Relaxed surfaces of YSi2 (P6/mmm)

Miller indices refer to the conventional cell with roughly a = 4.1 Å, c = 4.0 Å. A slab's termination, or an adsorbate's site, needn't be the most stable one. Unless it was free, the lattice is the bulk crystal's, which may come from another functional.

A (10-11) slab (12 Si and 6 Y atoms), relaxed in r2SCAN:
18
Lattice="4.0657 0 0 2.0328 5.3306 0 0 0 29.399" pbc="T T F"
Si 2.033 0.766 7.585
Y 4.066 2.9 8.264
Si 2.033 5.097 8.286
Si 2.033 3.807 10.324
Y 2.033 0.682 10.754
Si 4.066 2.94 11.153
Si 4.066 1.434 12.963
Y 2.033 3.685 13.378
Si 2.033 0.615 13.804
Si 4.066 4.427 15.595
Y 4.066 1.358 16.021
Si 2.033 3.609 16.436
Si 2.033 2.102 18.246
Y 4.066 4.361 18.645
Si 4.066 1.236 19.075
Y 2.033 2.142 21.135
Si 2.033 5.276 21.113
Si 4.066 4.277 21.814

A (11-20) slab (16 Si and 8 Y atoms), relaxed in r2SCAN:
24
Lattice="4.0022 0 0 0 7.0419 0 0 0 29.5298" pbc="T T F"
Si 2.001 1.214 7.679
Si 2.001 5.828 7.679
Y 0 3.521 7.944
Y 0 0 9.755
Si 2.001 2.325 9.753
Si 2.001 4.717 9.753
Si 2.001 1.166 11.773
Y 0 3.521 11.798
Si 2.001 5.876 11.773
Y 0 0 13.755
Si 2.001 2.36 13.773
Si 2.001 4.682 13.773
Si 2.001 1.161 15.756
Y 0 3.521 15.775
Si 2.001 5.881 15.756
Y 0 0 17.732
Si 2.001 2.355 17.756
Si 2.001 4.687 17.756
Si 2.001 1.196 19.776
Y 0 3.521 19.775
Si 2.001 5.846 19.776
Y 0 0 21.586
Si 2.001 2.307 21.851
Si 2.001 4.735 21.851

A (21-30) slab (20 Si and 10 Y atoms), relaxed in r2SCAN:
30
Lattice="4.0022 0 0 0 10.7567 0 0 0 28.1644" pbc="T T F"
Si 2.001 9.743 7.823
Y 0 7.63 8.408
Si 2.001 5.355 8.561
Si 2.001 3.019 8.933
Y 0 0.668 9.41
Si 2.001 9.109 10.013
Si 2.001 6.77 10.444
Y 0 4.531 10.83
Si 2.001 2.332 11.143
Si 2.001 0.047 11.613
Y 0 8.406 12.204
Si 2.001 6.115 12.681
Si 2.001 3.801 12.967
Y 0 1.536 13.354
Si 2.001 9.967 13.785
Si 2.001 7.705 14.38
Y 0 5.379 14.81
Si 2.001 3.114 15.198
Si 2.001 0.8 15.483
Y 0 9.266 15.96
Si 2.001 6.868 16.551
Si 2.001 4.583 17.021
Y 0 2.384 17.335
Si 2.001 0.145 17.721
Si 2.001 8.563 18.152
Y 0 6.247 18.754
Si 2.001 3.896 19.232
Si 2.001 1.56 19.603
Y 0 10.042 19.756
Si 2.001 7.928 20.341

A (11-22) slab (40 Si and 20 Y atoms), relaxed in r2SCAN:
60
Lattice="5.705 0 0 0 14.0839 0 0 0 29.5609" pbc="T T F"
Si 5.665 1.169 7.706
Si 5.665 12.915 7.706
Y 2.737 0 7.964
Si 4.31 4.724 8.936
Si 4.31 9.36 8.936
Si 4.106 2.387 8.969
Si 4.106 11.697 8.969
Y 1.313 3.414 9.266
Y 1.313 10.67 9.266
Si 2.747 5.865 10.258
Si 2.747 8.219 10.258
Y 5.659 0 10.629
Si 2.83 1.187 10.628
Y 5.6 7.042 10.553
Si 2.83 12.897 10.628
Si 1.446 4.759 11.899
Si 1.446 9.325 11.899
Si 1.336 2.408 11.989
Y 4.214 3.556 11.96
Y 4.214 10.528 11.96
Si 1.336 11.676 11.989
Si 5.653 5.875 13.315
Si 5.653 8.209 13.315
Y 2.768 0 13.401
Si 5.629 1.177 13.398
Y 2.783 7.042 13.372
Si 5.629 12.907 13.398
Si 4.212 2.401 14.78
Y 1.359 3.577 14.78
Si 4.212 4.737 14.78
Si 4.212 9.347 14.78
Y 1.359 10.507 14.78
Si 4.212 11.683 14.78
Y 5.655 0 16.16
Si 2.794 1.177 16.163
Si 2.77 5.875 16.245
Y 5.64 7.042 16.189
Si 2.77 8.209 16.245
Si 2.794 12.907 16.163
Si 1.382 2.408 17.571
Y 4.209 3.556 17.601
Y 4.209 10.528 17.601
Si 1.382 11.676 17.571
Si 1.272 4.759 17.661
Si 1.272 9.325 17.661
Y 2.764 0 18.932
Si 5.593 1.187 18.933
Si 5.593 12.897 18.933
Y 2.824 7.042 19.008
Si 5.676 5.865 19.303
Si 5.676 8.219 19.303
Y 1.405 3.414 20.295
Y 1.405 10.67 20.295
Si 4.317 2.387 20.592
Si 4.113 4.724 20.625
Si 4.113 9.36 20.625
Si 4.317 11.697 20.592
Y 5.686 0 21.597
Si 2.759 1.169 21.855
Si 2.759 12.915 21.855
